Relaxed structures: F-43m GaN(111)B on P63/mmc MoSe2(0001)

4 cells of GaN(111)B on 4 of MoSe2(0001), with [10-1] along [11-20]; the film is strained by +4.1% and +4.1% in the plane and −1.5% along its normal. The learned potential PET-MAD placed the film on the substrate, for up to three pairs of terminations. DFT then relaxed up to 6 Å on each side of the interface, with the rest of the substrate held and the rest of the film rigid, and the same atoms of each slab alone.

The interface (36 Ga, 16 Mo, 36 N and 32 Se atoms), relaxed in r2SCAN+rVV10:
120
Lattice="6.6199 0 0 -3.31 5.733 0 0 0 60.48" pbc="T T F"
Se 1.66 0.955 6.785
Se 4.97 0.955 6.785
Se 0.005 3.822 6.785
Se 3.315 3.822 6.785
Mo 0.003 1.91 8.439
Mo 3.313 1.91 8.439
Mo -1.652 4.777 8.439
Mo 1.658 4.777 8.439
Se 1.657 0.954 10.088
Se 4.967 0.954 10.088
Se 0.002 3.821 10.088
Se 3.312 3.821 10.088
Se 0 1.911 13.373
Se 3.31 1.911 13.373
Se -1.655 4.777 13.373
Se 1.655 4.777 13.373
Mo 1.655 0.956 15.032
Mo 4.965 0.956 15.032
Mo 0 3.822 15.032
Mo 3.31 3.822 15.032
Se 0 1.911 16.692
Se 3.31 1.911 16.692
Se -1.655 4.777 16.692
Se 1.655 4.777 16.692
Se 1.655 0.956 19.936
Se 4.965 0.956 19.936
Se 0 3.822 19.936
Se 3.31 3.822 19.936
Mo 0 1.911 21.595
Mo 3.31 1.911 21.595
Mo -1.655 4.777 21.595
Mo 1.655 4.777 21.595
Se 1.655 0.956 23.255
Se 4.965 0.956 23.255
Se 0 3.822 23.255
Se 3.31 3.822 23.255
Se -0.067 1.899 26.51
Se 3.238 1.899 26.511
Se -1.725 4.764 26.503
Se 1.586 4.762 26.511
Mo 1.584 0.93 28.169
Mo 4.896 0.942 28.155
Mo -0.081 3.814 28.169
Mo 3.251 3.815 28.17
Se -0.063 1.903 29.821
Se 3.232 1.901 29.818
Se -1.725 4.764 29.84
Se 1.583 4.755 29.819
Ga 4.84 0.939 32.001
N 3.316 0.056 32.946
N 6.369 0.058 32.944
N 4.844 2.702 32.946
N 1.534 2.849 33.037
Ga -1.777 4.76 33.316
Ga -0.015 1.955 33.651
Ga 3.082 1.955 33.652
Ga 1.533 4.638 33.651
N -1.778 4.759 35.373
N -0.124 1.892 35.582
N 3.189 1.892 35.583
N 1.532 4.761 35.582
Ga 1.532 0.922 36.12
Ga 4.842 0.937 36.132
Ga -0.136 3.811 36.12
Ga 3.2 3.811 36.12
N 1.532 0.936 38.073
N 4.842 0.936 38.073
N -0.123 3.803 38.073
N 3.187 3.803 38.073
Ga 1.533 2.847 38.678
Ga 4.843 2.847 38.678
Ga -0.122 5.714 38.678
Ga 3.188 5.714 38.678
N 1.532 2.848 40.629
N 4.842 2.848 40.629
N -0.123 5.714 40.629
N 3.187 5.714 40.629
Ga -0.122 1.892 41.234
Ga 3.188 1.892 41.234
Ga -1.777 4.758 41.234
Ga 1.533 4.758 41.234
N -0.123 1.892 43.185
N 3.187 1.892 43.185
N -1.778 4.758 43.185
N 1.532 4.758 43.185
Ga 1.533 0.936 43.79
Ga 4.843 0.936 43.79
Ga -0.122 3.803 43.79
Ga 3.188 3.803 43.79
N 1.532 0.936 45.742
N 4.842 0.936 45.742
N -0.123 3.803 45.742
N 3.187 3.803 45.742
Ga 1.533 2.847 46.347
Ga 4.843 2.847 46.347
Ga -0.122 5.714 46.347
Ga 3.188 5.714 46.347
N 1.532 2.848 48.298
N 4.842 2.848 48.298
N -0.123 5.714 48.298
N 3.187 5.714 48.298
Ga -0.122 1.892 48.903
Ga 3.188 1.892 48.903
Ga -1.777 4.758 48.903
Ga 1.533 4.758 48.903
N 3.188 1.891 50.821
N -0.122 1.893 50.86
N -1.775 4.755 50.86
N 1.53 4.756 50.859
Ga -0.122 3.802 51.391
Ga 1.522 0.928 51.484
Ga 4.855 0.928 51.482
Ga 3.187 3.817 51.483
N 1.579 0.963 53.421
N 4.789 0.967 53.418
N 3.188 3.744 53.42
N -0.122 3.802 53.455
Ga 3.186 0.05 53.692
Ga 1.596 2.809 53.691
Ga 4.782 2.813 53.689

The strained slab of F-43m GaN(111)B alone (36 Ga and 36 N atoms), relaxed in r2SCAN+rVV10:
72
Lattice="6.6199 0 0 -3.31 5.733 0 0 0 35.84" pbc="T T F"
Ga 4.832 0.933 7.088
N 3.303 0.05 7.984
N 6.36 0.05 7.984
N 4.832 2.698 7.984
N 1.522 2.844 8.105
Ga -1.788 4.755 8.347
Ga -0.018 1.955 8.7
Ga 3.061 1.955 8.7
Ga 1.522 4.622 8.7
N -1.788 4.754 10.41
N -0.139 1.885 10.63
N 3.182 1.884 10.63
N 1.522 4.76 10.63
Ga 1.522 0.917 11.165
Ga 4.832 0.932 11.182
Ga -0.145 3.806 11.165
Ga 3.19 3.806 11.165
N 1.522 0.931 13.118
N 4.832 0.931 13.118
N -0.133 3.797 13.118
N 3.177 3.797 13.118
Ga 1.523 2.842 13.723
Ga 4.833 2.842 13.723
Ga -0.132 5.708 13.723
Ga 3.178 5.708 13.723
N 1.522 2.842 15.674
N 4.832 2.842 15.674
N -0.133 5.708 15.674
N 3.177 5.708 15.674
Ga -0.132 1.886 16.279
Ga 3.178 1.886 16.279
Ga -1.787 4.753 16.279
Ga 1.523 4.753 16.279
N -0.133 1.887 18.23
N 3.177 1.887 18.23
N -1.788 4.753 18.23
N 1.522 4.753 18.23
Ga 1.523 0.931 18.835
Ga 4.833 0.931 18.835
Ga -0.132 3.797 18.835
Ga 3.178 3.797 18.835
N 1.522 0.931 20.786
N 4.832 0.931 20.786
N -0.133 3.797 20.786
N 3.177 3.797 20.786
Ga 1.523 2.842 21.391
Ga 4.833 2.842 21.391
Ga -0.132 5.708 21.391
Ga 3.178 5.708 21.391
N 1.522 2.842 23.343
N 4.832 2.842 23.343
N -0.133 5.708 23.343
N 3.177 5.708 23.343
Ga -0.132 1.886 23.948
Ga 3.178 1.886 23.948
Ga -1.787 4.753 23.948
Ga 1.523 4.753 23.948
N -0.131 1.888 25.905
N 3.178 1.885 25.866
N -1.785 4.75 25.905
N 1.521 4.75 25.904
Ga -0.131 3.797 26.436
Ga 1.512 0.923 26.529
Ga 4.846 0.922 26.527
Ga 3.177 3.811 26.528
N 1.569 0.957 28.466
N 4.779 0.961 28.463
N 3.178 3.738 28.465
N -0.131 3.796 28.5
Ga 3.176 0.045 28.737
Ga 1.587 2.804 28.736
Ga 4.773 2.808 28.733

The interface (36 Ga, 16 Mo, 36 N and 32 Se atoms), relaxed in r2SCAN+rVV10:
120
Lattice="6.6199 0 0 -3.31 5.733 0 0 0 61.44" pbc="T T F"
Se 1.66 0.955 6.684
Se 4.97 0.955 6.684
Se 0.005 3.822 6.684
Se 3.315 3.822 6.684
Mo 0.003 1.91 8.338
Mo 3.313 1.91 8.338
Mo -1.652 4.777 8.338
Mo 1.658 4.777 8.338
Se 1.657 0.954 9.987
Se 4.967 0.954 9.987
Se 0.002 3.821 9.987
Se 3.312 3.821 9.987
Se 0 1.911 13.272
Se 3.31 1.911 13.272
Se -1.655 4.777 13.272
Se 1.655 4.777 13.272
Mo 1.655 0.956 14.931
Mo 4.965 0.956 14.931
Mo 0 3.822 14.931
Mo 3.31 3.822 14.931
Se 0 1.911 16.59
Se 3.31 1.911 16.59
Se -1.655 4.777 16.59
Se 1.655 4.777 16.59
Se 1.655 0.956 19.835
Se 4.965 0.956 19.835
Se 0 3.822 19.835
Se 3.31 3.822 19.835
Mo 0 1.911 21.494
Mo 3.31 1.911 21.494
Mo -1.655 4.777 21.494
Mo 1.655 4.777 21.494
Se 1.655 0.956 23.153
Se 4.965 0.956 23.153
Se 0 3.822 23.153
Se 3.31 3.822 23.153
Se 1.637 4.803 26.343
Se -0.009 1.931 26.359
Se 3.283 1.931 26.359
Se -1.673 4.813 26.359
Mo 1.637 0.981 28.038
Mo 4.947 0.978 28.003
Mo -0.015 3.849 28.003
Mo 3.289 3.849 28.003
Se -0.037 1.948 29.66
Se 3.311 1.949 29.661
Se -1.674 4.781 29.662
Se 1.637 4.804 29.655
N 3.303 0.034 32.456
N 6.562 0.034 32.458
N 1.623 2.943 32.458
Ga 1.622 4.826 32.947
Ga 0.222 1.812 32.983
Ga 3.023 1.812 32.982
Ga -1.687 5.12 32.982
N -0.064 1.977 34.918
N 3.305 1.977 34.918
N -1.69 4.795 34.919
N 1.62 4.827 34.958
Ga 1.62 1.006 35.532
Ga 4.93 0.984 35.507
Ga -0.017 3.882 35.507
Ga 3.257 3.882 35.507
N 1.618 1.008 37.466
N 4.928 1.008 37.466
N -0.037 3.874 37.466
N 3.273 3.874 37.466
Ga 3.274 0.052 38.071
Ga 6.584 0.052 38.071
Ga 1.619 2.919 38.071
Ga 4.929 2.919 38.071
N 3.273 0.052 40.023
N 6.583 0.052 40.023
N 1.618 2.919 40.023
N 4.928 2.919 40.023
Ga -0.036 1.963 40.627
Ga 3.274 1.963 40.627
Ga -1.691 4.83 40.627
Ga 1.619 4.83 40.627
N -0.037 1.964 42.579
N 3.273 1.964 42.579
N -1.692 4.83 42.579
N 1.618 4.83 42.579
Ga 1.619 1.008 43.184
Ga 4.929 1.008 43.184
Ga -0.036 3.874 43.184
Ga 3.274 3.874 43.184
N 1.618 1.008 45.135
N 4.928 1.008 45.135
N -0.037 3.874 45.135
N 3.273 3.874 45.135
Ga 3.274 0.052 45.74
Ga 6.584 0.052 45.74
Ga 1.619 2.919 45.74
Ga 4.929 2.919 45.74
N 3.273 0.052 47.691
N 6.583 0.052 47.691
N 1.618 2.919 47.691
N 4.928 2.919 47.691
Ga -0.036 1.963 48.296
Ga 3.274 1.963 48.296
Ga -1.691 4.83 48.296
Ga 1.619 4.83 48.296
N 0.002 1.984 50.249
N 3.234 1.985 50.25
N -1.691 4.829 50.318
N 1.619 4.785 50.25
Ga 4.928 1.008 50.617
Ga 1.618 0.995 50.904
Ga -0.046 3.88 50.904
Ga 3.283 3.88 50.904
N 4.93 1.008 52.431
N 1.621 0.996 53.017
N -0.042 3.876 53.014
N 3.283 3.877 53.016
Ga 1.621 2.917 53.228
Ga 3.494 0.178 53.505
Ga 6.365 0.176 53.507
Ga 4.931 2.666 53.5
N 4.932 1.001 54.81

The strained slab of F-43m GaN(111)B alone (36 Ga and 36 N atoms), relaxed in r2SCAN+rVV10:
72
Lattice="6.6199 0 0 -3.31 5.733 0 0 0 35.84" pbc="T T F"
N 3.293 0.05 6.761
N 6.554 0.05 6.76
N 1.613 2.959 6.76
Ga 1.613 4.841 7.227
Ga 0.224 1.822 7.275
Ga 3.003 1.822 7.275
Ga -1.697 5.147 7.275
N -0.071 1.992 9.212
N 3.298 1.992 9.212
N -1.697 4.807 9.212
N 1.613 4.841 9.248
Ga 1.613 1.019 9.825
Ga 4.923 0.997 9.797
Ga -0.023 3.897 9.797
Ga 3.249 3.897 9.797
N 1.614 1.019 11.76
N 4.924 1.019 11.76
N -0.041 3.885 11.76
N 3.269 3.885 11.76
Ga 3.269 0.063 12.365
Ga 6.579 0.063 12.365
Ga 1.614 2.93 12.365
Ga 4.924 2.93 12.365
N 3.269 0.063 14.316
N 6.579 0.063 14.316
N 1.614 2.93 14.316
N 4.924 2.93 14.316
Ga -0.041 1.974 14.921
Ga 3.269 1.974 14.921
Ga -1.696 4.84 14.921
Ga 1.614 4.84 14.921
N -0.041 1.974 16.872
N 3.269 1.974 16.872
N -1.696 4.841 16.872
N 1.614 4.841 16.872
Ga 1.614 1.018 17.477
Ga 4.924 1.018 17.477
Ga -0.041 3.885 17.477
Ga 3.269 3.885 17.477
N 1.614 1.019 19.428
N 4.924 1.019 19.428
N -0.041 3.885 19.428
N 3.269 3.885 19.428
Ga 3.269 0.063 20.033
Ga 6.579 0.063 20.033
Ga 1.614 2.93 20.033
Ga 4.924 2.93 20.033
N 3.269 0.063 21.985
N 6.579 0.063 21.985
N 1.614 2.93 21.985
N 4.924 2.93 21.985
Ga -0.041 1.974 22.59
Ga 3.269 1.974 22.59
Ga -1.696 4.84 22.59
Ga 1.614 4.84 22.59
N -0.002 1.995 24.543
N 3.229 1.996 24.544
N 1.614 4.796 24.544
N -1.696 4.84 24.612
Ga 4.924 1.019 24.911
Ga 1.613 1.006 25.198
Ga -0.05 3.89 25.197
Ga 3.278 3.891 25.198
N 4.925 1.018 26.725
N 1.616 1.007 27.311
N -0.047 3.887 27.308
N 3.278 3.887 27.309
Ga 1.616 2.927 27.522
Ga 3.49 0.188 27.799
Ga 6.36 0.187 27.8
Ga 4.926 2.676 27.794
N 4.927 1.011 29.104
